Relaxed surfaces of Lu2O3 (C2/m)

Miller indices refer to the conventional cell with roughly a = 13.6 Å, b = 3.4 Å, c = 8.3 Å, beta = 100.3°. A slab's termination, or an adsorbate's site, needn't be the most stable one. Unless it was free, the lattice is the bulk crystal's, which may come from another functional.

A (20-1) slab with H2O added as an adsorbate (2 H, 24 Lu and 37 O atoms), relaxed in r2SCAN with the first 18 atoms held:
63
Lattice="6.7735 0 0 1.6934 9.8597 0 0 0 25.6775" pbc="T T F"
O 3.382 4.04 6.445
O 6.769 4.038 6.445
O 1.686 7.316 6.472
O 5.075 7.316 6.472
Lu 1.69 5.164 7.091
Lu 5.077 5.164 7.09
O 1.688 0.76 7.333
O 5.075 0.761 7.325
Lu 3.381 8.299 7.295
Lu 6.768 8.305 7.294
Lu 3.383 2.124 7.553
Lu 6.769 2.122 7.553
O 1.689 3.514 8.607
O 5.074 3.514 8.607
O 3.38 6.235 8.634
O 6.768 6.225 8.641
O 1.685 8.855 8.896
O 5.077 8.855 8.895
O 3.382 1.644 9.796
O 6.77 1.645 9.794
Lu 1.688 0.233 9.969
Lu 5.075 0.236 9.969
Lu 3.38 3.883 10.119
Lu 6.771 3.886 10.117
Lu 1.688 7.011 10.072
Lu 5.074 7.009 10.071
O 1.689 5.063 10.928
O 5.074 5.055 10.927
O 3.383 7.97 11.048
O 6.766 7.975 11.043
O 1.686 0.541 12.121
O 5.075 0.548 12.117
O 3.376 3.464 12.259
O 6.774 3.463 12.259
Lu 3.377 1.499 13.083
Lu 6.771 1.499 13.084
Lu 5.075 4.615 13.057
Lu 1.687 4.659 13.075
Lu 3.38 8.26 13.22
Lu 6.767 8.267 13.202
O 5.078 6.847 13.374
O 1.68 6.875 13.383
O 1.677 9.525 14.268
O 5.084 9.527 14.26
O 1.687 2.261 14.545
O 5.075 2.293 14.533
O 3.369 4.991 14.599
O 6.783 4.995 14.6
Lu 5.072 6.368 15.6
Lu 1.688 6.417 15.694
O 3.4 7.769 15.735
O 6.748 7.761 15.804
Lu 1.69 0.214 15.858
Lu 5.072 0.196 15.856
Lu 3.396 3.309 16.076
Lu 6.753 3.302 16.067
O 3.388 1.174 16.706
O 6.761 1.168 16.705
O 5.078 4.449 16.744
O 1.683 4.356 16.799
H 1.681 5.513 17.995
O 1.772 6.506 18.089
H 7.811 6.834 18.61

A (20-1) slab with H2O added as an adsorbate (2 H, 24 Lu and 37 O atoms), relaxed in r2SCAN with the first 18 atoms held:
63
Lattice="6.7735 0 0 1.6934 9.8597 0 0 0 25.6775" pbc="T T F"
O 3.382 4.04 6.445
O 6.769 4.038 6.445
O 1.686 7.316 6.472
O 5.075 7.316 6.472
Lu 1.69 5.164 7.091
Lu 5.077 5.164 7.09
O 1.688 0.76 7.333
O 5.075 0.761 7.325
Lu 3.381 8.299 7.295
Lu 6.768 8.305 7.294
Lu 3.383 2.124 7.553
Lu 6.769 2.122 7.553
O 1.689 3.514 8.607
O 5.074 3.514 8.607
O 3.38 6.235 8.634
O 6.768 6.225 8.641
O 1.685 8.855 8.896
O 5.077 8.855 8.895
O 3.383 1.639 9.795
O 6.769 1.635 9.789
Lu 1.688 0.239 9.993
Lu 5.075 0.24 9.995
Lu 3.384 3.881 10.105
Lu 6.766 3.878 10.102
Lu 1.686 7.017 10.079
Lu 5.075 7.021 10.069
O 1.686 5.05 10.905
O 5.078 5.067 10.915
O 3.381 7.991 11.046
O 6.767 7.998 11.042
O 1.692 0.537 12.184
O 5.069 0.542 12.185
O 3.391 3.443 12.231
O 6.759 3.421 12.223
Lu 1.678 4.596 13.014
Lu 5.086 4.625 13.027
Lu 3.379 1.528 13.167
Lu 6.769 1.506 13.19
Lu 3.359 8.284 13.213
Lu 6.788 8.3 13.205
O 1.673 6.883 13.298
O 5.086 6.933 13.363
O 1.691 9.512 14.358
O 1.692 2.438 14.505
O 5.067 2.412 14.533
O 6.765 5.004 14.527
O 3.387 5.078 14.486
O 5.069 9.608 14.457
Lu 1.668 6.354 15.534
Lu 5.09 6.425 15.565
O 3.331 7.688 15.747
O 6.818 7.707 15.748
Lu 5.034 0.041 16.043
Lu 3.394 3.535 15.985
Lu 1.731 0.016 16.051
Lu 6.77 3.33 16.051
O 6.774 1.133 16.729
O 1.671 4.514 16.71
O 5.102 4.554 16.705
O 3.377 1.528 16.813
O 5.078 9.133 17.492
H 3.371 1.251 17.737
H 5.078 8.284 17.936

A (20-1) slab with NH3 added as an adsorbate (3 H, 24 Lu, 1 N and 36 O atoms), relaxed in r2SCAN with the first 18 atoms held:
64
Lattice="6.7735 0 0 1.6934 9.8597 0 0 0 25.6775" pbc="T T F"
O 3.382 4.04 6.445
O 6.769 4.038 6.445
O 1.686 7.316 6.472
O 5.075 7.316 6.472
Lu 1.69 5.164 7.091
Lu 5.077 5.164 7.09
O 1.688 0.76 7.333
O 5.075 0.761 7.325
Lu 3.381 8.299 7.295
Lu 6.768 8.305 7.294
Lu 3.383 2.124 7.553
Lu 6.769 2.122 7.553
O 1.689 3.514 8.607
O 5.074 3.514 8.607
O 3.38 6.235 8.634
O 6.768 6.225 8.641
O 1.685 8.855 8.896
O 5.077 8.855 8.895
O 3.383 1.639 9.79
O 6.77 1.642 9.791
Lu 1.688 0.236 9.976
Lu 5.077 0.239 9.982
Lu 3.382 3.88 10.114
Lu 6.769 3.886 10.111
Lu 1.69 7.007 10.073
Lu 5.073 7.017 10.068
O 1.691 5.053 10.931
O 5.073 5.067 10.913
O 6.77 7.975 11.044
O 3.38 7.977 11.052
O 1.691 0.541 12.141
O 5.077 0.538 12.146
O 3.399 3.443 12.239
O 6.755 3.447 12.24
Lu 5.076 4.64 13.033
Lu 3.375 1.504 13.127
Lu 6.781 1.506 13.125
Lu 1.692 4.59 13.067
Lu 3.382 8.286 13.221
Lu 6.772 8.277 13.195
O 1.682 6.871 13.389
O 5.082 6.882 13.374
O 1.7 9.519 14.313
O 5.068 9.52 14.315
O 5.081 2.275 14.546
O 1.69 2.416 14.484
O 3.399 5.002 14.556
O 6.758 5.011 14.566
Lu 1.677 6.386 15.601
Lu 5.089 6.369 15.602
Lu 5.081 0.24 15.848
O 3.386 7.701 15.832
O 6.77 7.755 15.884
Lu 1.698 0.109 16.033
Lu 3.378 3.362 16.06
Lu 6.778 3.356 16.064
O 3.403 1.231 16.708
O 6.765 1.223 16.71
O 1.691 4.486 16.741
O 5.08 4.473 16.739
N 3.427 9.388 18.416
H 3.534 8.427 18.716
H 2.5 0.076 18.792
H 2.568 9.757 18.806

A (20-1) slab with NH3 added as an adsorbate (3 H, 24 Lu, 1 N and 36 O atoms), relaxed in r2SCAN with the first 18 atoms held:
64
Lattice="6.7735 0 0 1.6934 9.8597 0 0 0 25.6775" pbc="T T F"
O 3.382 4.04 6.445
O 6.769 4.038 6.445
O 1.686 7.316 6.472
O 5.075 7.316 6.472
Lu 1.69 5.164 7.091
Lu 5.077 5.164 7.09
O 1.688 0.76 7.333
O 5.075 0.761 7.325
Lu 3.381 8.299 7.295
Lu 6.768 8.305 7.294
Lu 3.383 2.124 7.553
Lu 6.769 2.122 7.553
O 1.689 3.514 8.607
O 5.074 3.514 8.607
O 3.38 6.235 8.634
O 6.768 6.225 8.641
O 1.685 8.855 8.896
O 5.077 8.855 8.895
O 3.383 1.644 9.798
O 6.77 1.645 9.794
Lu 1.688 0.233 9.967
Lu 5.076 0.234 9.971
Lu 3.379 3.883 10.12
Lu 6.773 3.886 10.117
Lu 1.688 7.011 10.071
Lu 5.075 7.011 10.071
O 1.689 5.064 10.931
O 5.075 5.056 10.923
O 3.382 7.972 11.044
O 6.767 7.973 11.046
O 1.686 0.541 12.119
O 5.079 0.546 12.121
O 3.376 3.465 12.261
O 6.775 3.465 12.259
Lu 5.076 4.62 13.05
Lu 3.379 1.499 13.078
Lu 6.772 1.503 13.085
Lu 1.688 4.669 13.083
Lu 3.377 8.263 13.211
Lu 6.773 8.261 13.211
O 1.688 6.876 13.386
O 5.073 6.854 13.366
O 1.687 9.528 14.273
O 5.077 9.53 14.263
O 1.69 2.256 14.547
O 5.075 2.279 14.541
O 3.385 4.996 14.593
O 6.767 4.993 14.596
Lu 5.072 6.369 15.585
Lu 1.691 6.405 15.743
Lu 1.693 0.227 15.846
Lu 5.073 0.213 15.848
O 3.409 7.766 15.792
O 6.742 7.765 15.79
Lu 3.391 3.321 16.072
Lu 6.761 3.323 16.08
O 3.388 1.178 16.717
O 6.766 1.171 16.72
O 1.692 4.382 16.763
O 5.074 4.467 16.762
N 1.701 6.849 18.191
H 2.108 5.99 18.547
H 2.236 7.634 18.544
H 7.545 6.91 18.591

A (20-1) slab with NH3 added as an adsorbate (3 H, 24 Lu, 1 N and 36 O atoms), relaxed in r2SCAN with the first 18 atoms held:
64
Lattice="6.7735 0 0 1.6934 9.8597 0 0 0 25.6775" pbc="T T F"
O 3.382 4.04 6.445
O 6.769 4.038 6.445
O 1.686 7.316 6.472
O 5.075 7.316 6.472
Lu 1.69 5.164 7.091
Lu 5.077 5.164 7.09
O 1.688 0.76 7.333
O 5.075 0.761 7.325
Lu 3.381 8.299 7.295
Lu 6.768 8.305 7.294
Lu 3.383 2.124 7.553
Lu 6.769 2.122 7.553
O 1.689 3.514 8.607
O 5.074 3.514 8.607
O 3.38 6.235 8.634
O 6.768 6.225 8.641
O 1.685 8.855 8.896
O 5.077 8.855 8.895
O 3.383 1.639 9.792
O 6.77 1.641 9.792
Lu 1.687 0.235 9.976
Lu 5.076 0.238 9.982
Lu 3.382 3.878 10.114
Lu 6.769 3.884 10.113
Lu 1.69 7.006 10.071
Lu 5.073 7.014 10.066
O 1.69 5.054 10.931
O 5.073 5.065 10.916
O 6.769 7.974 11.045
O 3.38 7.975 11.051
O 1.687 0.536 12.142
O 5.075 0.536 12.147
O 3.395 3.443 12.241
O 6.754 3.446 12.243
Lu 5.073 4.638 13.038
Lu 3.371 1.503 13.126
Lu 6.777 1.505 13.125
Lu 1.689 4.595 13.065
Lu 3.379 8.284 13.217
Lu 6.769 8.276 13.192
O 1.68 6.871 13.385
O 5.079 6.881 13.376
O 1.697 9.518 14.313
O 5.065 9.519 14.314
O 5.076 2.279 14.542
O 1.686 2.404 14.49
O 3.393 5 14.557
O 6.758 5.01 14.565
Lu 1.675 6.382 15.605
Lu 5.084 6.37 15.607
Lu 5.074 0.235 15.849
O 3.382 7.699 15.835
O 6.767 7.752 15.89
Lu 1.69 0.103 16.025
Lu 3.374 3.356 16.061
Lu 6.774 3.351 16.063
O 3.396 1.225 16.71
O 6.755 1.222 16.712
O 1.687 4.48 16.743
O 5.075 4.469 16.737
N 3.381 9.432 18.414
H 0.871 0.069 18.754
H 2.507 0.059 18.761
H 3.374 8.491 18.788

A (20-1) slab with NH3 added as an adsorbate (3 H, 24 Lu, 1 N and 36 O atoms), relaxed in r2SCAN with the first 18 atoms held:
64
Lattice="6.7735 0 0 1.6934 9.8597 0 0 0 25.6775" pbc="T T F"
O 3.382 4.04 6.445
O 6.769 4.038 6.445
O 1.686 7.316 6.472
O 5.075 7.316 6.472
Lu 1.69 5.164 7.091
Lu 5.077 5.164 7.09
O 1.688 0.76 7.333
O 5.075 0.761 7.325
Lu 3.381 8.299 7.295
Lu 6.768 8.305 7.294
Lu 3.383 2.124 7.553
Lu 6.769 2.122 7.553
O 1.689 3.514 8.607
O 5.074 3.514 8.607
O 3.38 6.235 8.634
O 6.768 6.225 8.641
O 1.685 8.855 8.896
O 5.077 8.855 8.895
O 3.383 1.642 9.797
O 6.77 1.644 9.794
Lu 1.688 0.232 9.967
Lu 5.075 0.234 9.971
Lu 3.378 3.881 10.121
Lu 6.772 3.884 10.119
Lu 1.687 7.009 10.07
Lu 5.074 7.008 10.07
O 1.689 5.062 10.931
O 5.074 5.054 10.923
O 3.382 7.969 11.046
O 6.767 7.97 11.045
O 1.685 0.538 12.119
O 5.077 0.543 12.12
O 3.375 3.461 12.261
O 6.774 3.461 12.26
Lu 3.378 1.495 13.08
Lu 6.771 1.498 13.085
Lu 5.075 4.617 13.051
Lu 1.688 4.663 13.082
Lu 3.377 8.258 13.212
Lu 6.772 8.259 13.208
O 5.074 6.849 13.367
O 1.686 6.873 13.39
O 1.685 9.523 14.271
O 5.078 9.523 14.262
O 1.688 2.251 14.545
O 5.075 2.275 14.538
O 3.381 4.991 14.594
O 6.769 4.989 14.595
Lu 5.074 6.364 15.588
Lu 1.688 6.401 15.737
Lu 1.692 0.217 15.85
O 3.409 7.762 15.789
O 6.741 7.759 15.797
Lu 5.073 0.201 15.85
Lu 3.392 3.313 16.071
Lu 6.759 3.312 16.074
O 3.388 1.17 16.716
O 6.764 1.164 16.718
O 1.69 4.37 16.767
O 5.076 4.459 16.757
N 1.685 6.766 18.197
H 1.723 5.781 18.45
H 2.478 7.239 18.613
H 7.62 7.166 18.6

A (20-1) slab (24 Lu and 36 O atoms), relaxed in r2SCAN with the first 18 atoms held:
60
Lattice="6.7735 0 0 1.6934 9.8597 0 0 0 25.6775" pbc="T T F"
O 3.382 4.04 6.445
O 6.769 4.038 6.445
O 1.686 7.316 6.472
O 5.075 7.316 6.472
Lu 1.69 5.164 7.091
Lu 5.077 5.164 7.09
O 1.688 0.76 7.333
O 5.075 0.761 7.325
Lu 3.381 8.299 7.295
Lu 6.768 8.305 7.294
Lu 3.383 2.124 7.553
Lu 6.769 2.122 7.553
O 1.689 3.514 8.607
O 5.074 3.514 8.607
O 3.38 6.235 8.634
O 6.768 6.225 8.641
O 1.685 8.855 8.896
O 5.077 8.855 8.895
O 3.384 1.641 9.792
O 6.769 1.642 9.792
Lu 1.688 0.236 9.973
Lu 5.075 0.235 9.976
Lu 3.382 3.878 10.119
Lu 6.769 3.882 10.117
Lu 1.687 7.008 10.067
Lu 5.075 7.008 10.067
O 1.689 5.058 10.927
O 5.073 5.059 10.926
O 3.381 7.97 11.046
O 6.768 7.969 11.048
O 1.688 0.539 12.131
O 5.075 0.538 12.132
O 3.382 3.449 12.252
O 6.768 3.45 12.251
Lu 3.381 1.499 13.111
Lu 6.769 1.5 13.11
Lu 1.688 4.627 13.06
Lu 5.074 4.628 13.059
Lu 3.381 8.272 13.203
Lu 6.768 8.272 13.204
O 1.687 6.867 13.387
O 5.073 6.867 13.387
O 1.689 9.513 14.283
O 5.075 9.513 14.283
O 1.688 2.283 14.538
O 5.075 2.279 14.54
O 3.381 4.994 14.571
O 6.768 4.994 14.571
Lu 1.687 6.385 15.625
Lu 5.074 6.384 15.625
O 3.382 7.747 15.849
O 6.768 7.747 15.848
Lu 1.688 0.204 15.884
Lu 5.075 0.206 15.883
Lu 3.38 3.344 16.087
Lu 6.767 3.344 16.087
O 3.382 1.192 16.706
O 6.769 1.192 16.706
O 1.687 4.469 16.733
O 5.074 4.469 16.733
